Relaxed structures from a DFT study of Ge on W's site at the 1/2⟨111⟩ 71° mixed dislocation in W (Im-3m)

They can include metastable forms and reference structures, such as a clean host or a free molecule. Learned potentials proposed many of the starting structures, and made any amorphous part.

The defect in the dipole's cell (GeW608), relaxed in PBEsol with the first 414 atoms held:
609
Lattice="37.532 0 -0.4553 1.2473 31.2353 0.4388 0 0 8.1959" pbc="T T T"
W 36.922 8.81 -0.157
W 33.022 10.916 -0.154
W 36.726 13.341 -0.213
W 25.342 1.913 -0.13
W 33.29 2.059 -0.055
W 29.279 4.149 -0.1
W 21.42 4.219 -0.142
W 37.208 4.397 -0.07
W 25.363 6.362 -0.116
W 33.159 6.452 -0.11
W 17.566 6.561 -0.118
W 29.231 8.595 -0.12
W 21.526 8.669 -0.101
W 25.385 10.83 -0.106
W 17.797 11.057 -0.054
W 21.614 13.177 -0.065
W 37.399 0.061 0.01
W 13.908 8.953 -0.039
W 6.756 9.249 0.12
W 10.371 11.446 0.058
W 6.653 13.708 0.131
W 2.994 11.273 0.212
W 22.564 31.059 0.244
W 3.523 6.744 0.343
W 3.838 2.419 0.469
W 7.911 0.322 0.568
W 7.907 4.784 0.565
W 15.943 0.062 0.672
W 20.04 2.066 0.737
W 11.978 2.424 0.666
W 35.546 11.012 0.735
W 27.98 1.911 0.811
W 24.043 4.155 0.781
W 31.907 4.207 0.823
W 16.131 4.413 0.751
W 27.957 6.356 0.797
W 20.171 6.474 0.792
W 35.771 6.537 0.798
W 12.288 6.76 0.789
W 24.091 8.611 0.802
W 31.803 8.641 0.783
W 16.423 8.842 0.838
W 27.934 10.818 0.79
W 20.313 10.959 0.836
W 35.968 2.169 0.872
W 12.826 11.303 0.92
W 16.62 13.393 0.892
W 16.709 17.959 0.935
W 9.076 9.259 1.008
W 9.16 13.718 0.997
W 12.926 15.843 0.955
W 9.161 18.182 1.005
W 5.337 20.39 1.029
W 12.977 20.359 0.983
W 16.852 22.491 0.982
W 9.16 22.655 1.008
W 13.052 24.835 1.013
W 5.264 24.85 1.003
W 17.036 26.93 1.043
W 9.16 27.111 1.008
W 5.193 29.272 0.968
W 13.122 29.267 1.047
W 5.451 11.428 1.072
W 1.678 13.475 1.123
W 5.385 15.907 1.051
W 1.912 8.925 1.174
W 2.36 4.516 1.311
W 6.277 6.861 1.318
W 2.561 0.18 1.399
W 6.558 2.53 1.437
W 10.575 0.283 1.526
W 14.682 2.297 1.61
W 10.719 4.663 1.593
W 22.698 1.971 1.667
W 30.627 1.967 1.747
W 26.66 4.128 1.707
W 18.784 4.309 1.671
W 34.549 4.293 1.742
W 22.768 6.404 1.702
W 30.556 6.389 1.712
W 14.949 6.658 1.708
W 26.66 8.584 1.707
W 18.968 8.748 1.732
W 34.368 8.715 1.682
W 30.483 10.849 1.685
W 22.843 10.88 1.731
W 11.452 9.096 1.848
W 15.3 11.17 1.795
W 19.111 13.28 1.779
W 15.421 15.735 1.838
W 7.911 11.514 1.931
W 11.654 13.638 1.864
W 7.902 15.95 1.929
W 11.69 18.141 1.892
W 15.507 20.279 1.878
W 7.886 20.421 1.924
W 4.017 22.598 1.932
W 11.729 22.629 1.912
W 15.649 24.765 1.923
W 7.863 24.883 1.917
W 3.912 27.032 1.891
W 11.777 27.084 1.933
W 7.839 29.327 1.903
W 4.376 9.074 2.019
W 4.16 13.613 1.998
W 4.102 18.114 1.963
W 15.78 29.173 1.978
W 19.877 31.177 2.043
W 0.517 11.131 2.072
W 0.861 6.637 2.158
W 35.952 31.177 2.249
W 5.245 0.282 2.342
W 1.129 2.289 2.257
W 5.096 4.655 2.27
W 9.261 2.533 2.429
W 13.256 0.18 2.469
W 17.369 2.176 2.541
W 9.531 6.867 2.54
W 36.726 13.341 2.519
W 25.342 1.913 2.602
W 29.279 4.149 2.632
W 21.42 4.219 2.59
W 13.451 4.529 2.555
W 25.363 6.362 2.616
W 33.159 6.452 2.622
W 17.566 6.561 2.614
W 29.231 8.595 2.612
W 21.526 8.669 2.631
W 36.922 8.81 2.575
W 25.385 10.83 2.626
W 33.022 10.916 2.578
W 37.399 0.061 2.742
W 33.29 2.059 2.677
W 37.208 4.397 2.662
W 13.908 8.953 2.693
W 17.797 11.057 2.678
W 21.614 13.177 2.667
W 14.137 13.515 2.74
W 17.91 15.619 2.723
W 10.371 11.446 2.79
W 10.42 15.925 2.807
W 14.206 18.062 2.78
W 6.628 18.173 2.849
W 18.023 20.182 2.768
W 10.435 20.409 2.82
W 6.588 22.644 2.835
W 14.294 22.57 2.815
W 18.254 24.677 2.832
W 2.66 24.786 2.824
W 10.456 24.877 2.831
W 6.541 27.09 2.815
W 2.529 29.18 2.769
W 10.478 29.326 2.844
W 6.756 9.249 2.852
W 2.994 11.273 2.944
W 6.653 13.708 2.863
W 2.88 15.809 2.904
W 2.798 20.323 2.869
W 14.401 27.02 2.856
W 18.451 29.062 2.905
W 22.564 31.059 2.976
W 3.523 6.744 3.075
W 3.838 2.419 3.201
W 7.911 0.322 3.3
W 7.907 4.784 3.297
W 15.943 0.062 3.404
W 11.978 2.424 3.398
W 27.98 1.911 3.543
W 20.04 2.066 3.469
W 24.043 4.155 3.513
W 16.131 4.413 3.483
W 27.957 6.356 3.529
W 20.171 6.474 3.524
W 35.771 6.537 3.53
W 12.288 6.76 3.521
W 24.091 8.611 3.534
W 31.803 8.641 3.515
W 27.934 10.818 3.522
W 35.546 11.012 3.467
W 35.968 2.169 3.604
W 31.907 4.207 3.555
W 16.423 8.842 3.57
W 20.313 10.959 3.568
W 16.62 13.393 3.624
W 9.076 9.259 3.741
W 12.826 11.303 3.652
W 9.16 13.718 3.729
W 12.926 15.843 3.687
W 16.709 17.959 3.667
W 9.161 18.182 3.737
W 12.977 20.359 3.715
W 16.852 22.491 3.714
W 9.16 22.655 3.74
W 13.052 24.835 3.745
W 5.264 24.85 3.735
W 9.16 27.111 3.74
W 5.193 29.272 3.7
W 5.451 11.428 3.804
W 5.385 15.907 3.783
W 5.337 20.39 3.761
W 17.036 26.93 3.775
W 13.122 29.267 3.779
W 1.912 8.925 3.906
W 1.678 13.475 3.855
W 2.36 4.516 4.043
W 6.277 6.861 4.05
W 2.561 0.18 4.131
W 6.558 2.53 4.169
W 10.576 0.283 4.258
W 14.682 2.297 4.342
W 10.719 4.663 4.325
W 22.698 1.971 4.399
W 26.66 4.128 4.439
W 18.784 4.309 4.403
W 22.768 6.404 4.434
W 30.556 6.389 4.444
W 14.949 6.658 4.44
W 26.66 8.584 4.439
W 34.368 8.715 4.414
W 30.483 10.849 4.417
W 30.627 1.967 4.479
W 34.549 4.293 4.474
W 18.968 8.748 4.464
W 22.843 10.88 4.463
W 15.3 11.17 4.526
W 19.111 13.28 4.511
W 11.452 9.096 4.58
W 11.655 13.638 4.596
W 15.421 15.735 4.57
W 11.69 18.141 4.624
W 15.507 20.279 4.61
W 11.729 22.629 4.644
W 7.863 24.883 4.649
W 3.912 27.032 4.623
W 7.839 29.327 4.635
W 7.911 11.514 4.663
W 4.16 13.613 4.73
W 7.902 15.95 4.661
W 4.102 18.114 4.695
W 7.886 20.421 4.656
W 4.017 22.598 4.664
W 15.649 24.765 4.655
W 11.777 27.084 4.665
W 15.78 29.173 4.71
W 4.376 9.074 4.751
W 0.517 11.131 4.804
W 19.877 31.177 4.775
W 0.861 6.637 4.89
W 1.129 2.289 4.989
W 5.096 4.655 5.002
W 35.952 31.177 4.981
W 5.245 0.282 5.074
W 13.256 0.18 5.201
W 9.261 2.533 5.161
W 25.342 1.913 5.334
W 17.369 2.176 5.273
W 21.42 4.219 5.322
W 13.451 4.529 5.287
W 25.363 6.362 5.348
W 17.566 6.561 5.346
W 9.53 6.866 5.272
W 29.231 8.595 5.344
W 36.922 8.81 5.307
W 33.022 10.916 5.31
W 36.726 13.341 5.251
W 33.29 2.059 5.409
W 29.279 4.149 5.364
W 37.207 4.397 5.394
W 33.159 6.452 5.354
W 21.526 8.669 5.363
W 13.908 8.953 5.425
W 25.385 10.83 5.358
W 17.797 11.057 5.41
W 21.614 13.177 5.399
W 37.399 0.061 5.474
W 10.371 11.446 5.522
W 14.137 13.515 5.472
W 17.91 15.619 5.455
W 10.42 15.925 5.539
W 14.206 18.062 5.511
W 18.023 20.182 5.5
W 14.294 22.57 5.547
W 6.541 27.09 5.547
W 2.529 29.18 5.501
W 6.756 9.249 5.584
W 6.653 13.708 5.595
W 2.88 15.809 5.636
W 6.628 18.173 5.581
W 2.798 20.323 5.601
W 10.435 20.409 5.552
W 6.588 22.644 5.567
W 18.254 24.677 5.564
W 2.66 24.786 5.556
W 10.456 24.877 5.563
W 14.401 27.02 5.588
W 18.451 29.062 5.637
W 10.478 29.326 5.576
W 2.994 11.273 5.676
W 22.564 31.059 5.708
W 3.523 6.744 5.807
W 3.838 2.419 5.933
W 7.911 0.322 6.032
W 7.907 4.784 6.029
W 15.943 0.062 6.136
W 11.978 2.424 6.13
W 20.04 2.066 6.201
W 24.043 4.155 6.245
W 16.131 4.413 6.215
W 31.803 8.641 6.246
W 35.546 11.012 6.199
W 27.98 1.911 6.275
W 35.968 2.169 6.336
W 31.907 4.207 6.287
W 27.957 6.356 6.261
W 20.171 6.474 6.256
W 35.771 6.537 6.262
W 12.288 6.76 6.253
W 24.091 8.611 6.266
W 16.423 8.842 6.302
W 27.934 10.818 6.254
W 20.313 10.959 6.3
W 12.826 11.303 6.384
W 16.62 13.393 6.356
W 12.926 15.843 6.419
W 16.709 17.959 6.399
W 12.977 20.359 6.447
W 16.852 22.491 6.446
W 5.193 29.272 6.432
W 9.076 9.26 6.472
W 5.451 11.428 6.536
W 9.16 13.718 6.46
W 5.385 15.907 6.515
W 9.161 18.182 6.469
W 5.337 20.39 6.493
W 9.16 22.655 6.472
W 13.052 24.835 6.477
W 5.264 24.85 6.467
W 17.036 26.93 6.507
W 9.16 27.111 6.472
W 13.122 29.267 6.511
W 1.912 8.925 6.638
W 1.678 13.475 6.587
W 2.36 4.516 6.775
W 6.277 6.861 6.782
W 2.561 0.18 6.863
W 6.558 2.53 6.901
W 10.575 0.283 6.99
W 22.698 1.971 7.132
W 14.682 2.297 7.074
W 18.784 4.309 7.135
W 10.719 4.663 7.057
W 34.368 8.715 7.146
W 30.483 10.849 7.149
W 30.627 1.967 7.211
W 26.66 4.128 7.171
W 34.549 4.293 7.206
W 22.768 6.404 7.166
W 30.556 6.389 7.176
W 14.949 6.658 7.172
W 26.66 8.584 7.171
W 18.968 8.748 7.196
W 22.843 10.88 7.195
W 19.111 13.28 7.243
W 11.452 9.096 7.312
W 15.3 11.17 7.259
W 11.654 13.638 7.328
W 15.421 15.735 7.302
W 15.507 20.279 7.342
W 7.911 11.514 7.395
W 7.902 15.95 7.393
W 4.102 18.114 7.427
W 11.69 18.141 7.356
W 7.886 20.421 7.388
W 4.017 22.598 7.396
W 11.729 22.629 7.376
W 15.649 24.765 7.387
W 7.863 24.883 7.381
W 3.912 27.032 7.355
W 11.777 27.084 7.397
W 15.78 29.173 7.442
W 7.839 29.327 7.367
W 4.376 9.074 7.483
W 0.517 11.131 7.536
W 4.16 13.613 7.462
W 19.877 31.177 7.507
W 0.861 6.637 7.622
W 1.129 2.289 7.721
W 5.096 4.655 7.734
W 35.952 31.177 7.713
W 5.245 0.282 7.806
W 13.256 0.18 7.933
W 9.261 2.532 7.893
W 17.369 2.176 8.005
W 13.451 4.529 8.019
W 9.531 6.866 8.004
W 14.137 13.515 8.204
W 17.91 15.619 8.187
W 14.206 18.062 8.244
W 18.023 20.182 8.232
W 2.529 29.18 8.234
W 10.42 15.925 8.271
W 6.628 18.173 8.313
W 2.798 20.323 8.333
W 10.435 20.409 8.284
W 6.588 22.644 8.299
W 14.294 22.57 8.279
W 18.254 24.677 8.296
W 2.66 24.786 8.288
W 10.456 24.877 8.295
W 14.401 27.02 8.32
W 6.541 27.09 8.279
W 10.478 29.326 8.308
W 2.88 15.809 8.368
W 18.451 29.062 8.369
W 29.191 13.066 -0.135
W 26.23 24.384 0.166
W 22.364 26.713 0.158
W 26.556 28.705 0.281
W 30.701 26.561 0.437
W 30.572 30.954 0.37
W 34.685 28.946 0.455
W 35.302 20.108 0.645
W 34.95 24.6 0.557
W 35.433 15.553 0.689
W 31.663 17.622 0.723
W 31.439 22.158 0.704
W 24.13 13.099 0.822
W 31.718 13.124 0.751
W 27.918 15.289 0.786
W 24.172 17.611 0.849
W 27.917 19.72 0.78
W 20.401 15.506 0.876
W 20.526 20.073 0.919
W 24.396 22.154 0.87
W 1.451 22.524 1.033
W 20.871 24.58 1.005
W 1.268 26.945 0.972
W 1.591 18.018 1.079
W 25.088 26.584 1.121
W 21.136 28.944 1.104
W 25.245 30.957 1.187
W 29.256 28.703 1.273
W 33.255 31.056 1.314
W 29.504 24.332 1.378
W 33.444 26.714 1.399
W 37.381 29.068 1.386
W 37.806 20.227 1.525
W 33.903 22.311 1.543
W 37.577 24.701 1.461
W 34.229 13.221 1.635
W 37.921 15.685 1.569
W 34.143 17.762 1.593
W 30.369 19.812 1.64
W 26.658 13.058 1.71
W 30.436 15.33 1.664
W 26.666 17.528 1.717
W 26.793 21.994 1.685
W 22.895 15.4 1.759
W 19.203 17.848 1.822
W 23.006 19.945 1.794
W 19.402 22.397 1.876
W 23.526 24.481 1.924
W 19.688 26.826 1.962
W 23.841 28.817 2.048
W 27.905 26.445 2.138
W 27.908 30.915 2.144
W 31.973 28.813 2.241
W 36.138 26.839 2.33
W 36.43 22.428 2.42
W 32.282 24.484 2.366
W 32.94 15.428 2.542
W 36.627 17.897 2.474
W 32.831 19.96 2.508
W 29.191 13.067 2.598
W 25.4 15.316 2.641
W 29.168 17.525 2.586
W 29.087 21.973 2.633
W 21.689 17.729 2.706
W 25.461 19.806 2.653
W 21.922 22.288 2.754
W 26.285 24.369 2.894
W 22.366 26.712 2.89
W 26.558 28.705 3.015
W 30.572 30.955 3.102
W 30.705 26.568 3.164
W 34.685 28.946 3.186
W 34.95 24.599 3.288
W 35.434 15.553 3.421
W 31.658 17.63 3.448
W 35.303 20.108 3.376
W 31.457 22.152 3.44
W 31.717 13.124 3.483
W 27.917 15.291 3.516
W 27.914 19.721 3.514
W 24.13 13.101 3.554
W 20.401 15.506 3.608
W 24.173 17.609 3.582
W 24.397 22.151 3.594
W 20.525 20.072 3.651
W 20.871 24.581 3.737
W 1.268 26.945 3.704
W 1.591 18.018 3.811
W 1.449 22.524 3.765
W 25.1 26.575 3.849
W 21.137 28.943 3.836
W 25.245 30.957 3.919
W 29.258 28.704 4.005
W 33.255 31.055 4.047
W 29.525 24.381 4.11
W 33.446 26.715 4.132
W 37.38 29.068 4.119
W 37.577 24.702 4.195
W 37.921 15.684 4.302
W 34.14 17.761 4.327
W 37.807 20.226 4.258
W 33.901 22.31 4.281
W 26.659 13.057 4.442
W 34.229 13.22 4.368
W 30.438 15.332 4.398
W 30.376 19.801 4.38
W 26.765 21.976 4.437
W 22.895 15.399 4.492
W 26.665 17.531 4.453
W 23.005 19.946 4.527
W 19.203 17.848 4.554
W 19.403 22.396 4.609
W 23.531 24.478 4.653
W 19.689 26.826 4.694
W 23.841 28.817 4.778
W 27.905 26.454 4.875
W 27.909 30.915 4.876
W 31.973 28.812 4.973
W 32.286 24.488 5.099
W 36.137 26.839 5.061
W 36.626 17.896 5.205
W 32.831 19.959 5.238
W 36.427 22.428 5.151
W 29.191 13.067 5.329
W 32.941 15.428 5.273
W 29.166 17.527 5.315
W 29.077 21.988 5.343
W 25.402 15.319 5.372
W 21.688 17.73 5.437
W 25.459 19.804 5.39
W 21.925 22.29 5.486
W 26.301 24.371 5.631
W 22.367 26.711 5.621
W 26.557 28.707 5.745
W 30.573 30.955 5.834
W 30.708 26.568 5.906
W 34.684 28.946 5.919
W 34.948 24.6 6.022
W 35.303 20.107 6.109
W 31.718 13.123 6.215
W 27.918 15.289 6.25
W 35.433 15.553 6.154
W 31.66 17.625 6.186
W 27.923 19.726 6.247
W 31.435 22.149 6.17
W 24.13 13.1 6.287
W 20.401 15.506 6.34
W 24.169 17.609 6.314
W 24.397 22.155 6.336
W 20.526 20.073 6.383
W 1.268 26.945 6.437
W 1.591 18.018 6.544
W 1.45 22.524 6.498
W 20.87 24.581 6.469
W 25.094 26.581 6.576
W 21.137 28.943 6.567
W 29.256 28.7 6.737
W 25.244 30.957 6.652
W 29.481 24.35 6.839
W 33.255 31.056 6.779
W 37.578 24.701 6.926
W 33.445 26.714 6.866
W 37.381 29.069 6.85
W 37.921 15.685 7.033
W 37.805 20.227 6.989
W 33.904 22.311 7.009
W 34.23 13.22 7.1
W 30.436 15.331 7.128
W 34.142 17.763 7.058
W 30.372 19.806 7.111
W 26.658 13.058 7.174
W 22.896 15.4 7.223
W 26.662 17.524 7.182
W 26.796 22.007 7.171
W 19.203 17.848 7.286
W 23.006 19.947 7.258
W 19.402 22.396 7.341
W 23.526 24.481 7.383
W 19.688 26.826 7.426
W 23.839 28.817 7.511
W 27.893 26.449 7.611
W 27.908 30.916 7.608
W 31.972 28.812 7.706
W 32.277 24.485 7.831
W 36.137 26.84 7.793
W 36.627 17.897 7.938
W 36.426 22.429 7.884
W 32.94 15.43 8.005
W 29.169 17.527 8.048
W 32.826 19.964 7.972
W 25.402 15.32 8.106
W 25.463 19.81 8.115
Ge 29.079 22.003 8.114
W 21.688 17.73 8.17
W 21.927 22.29 8.218
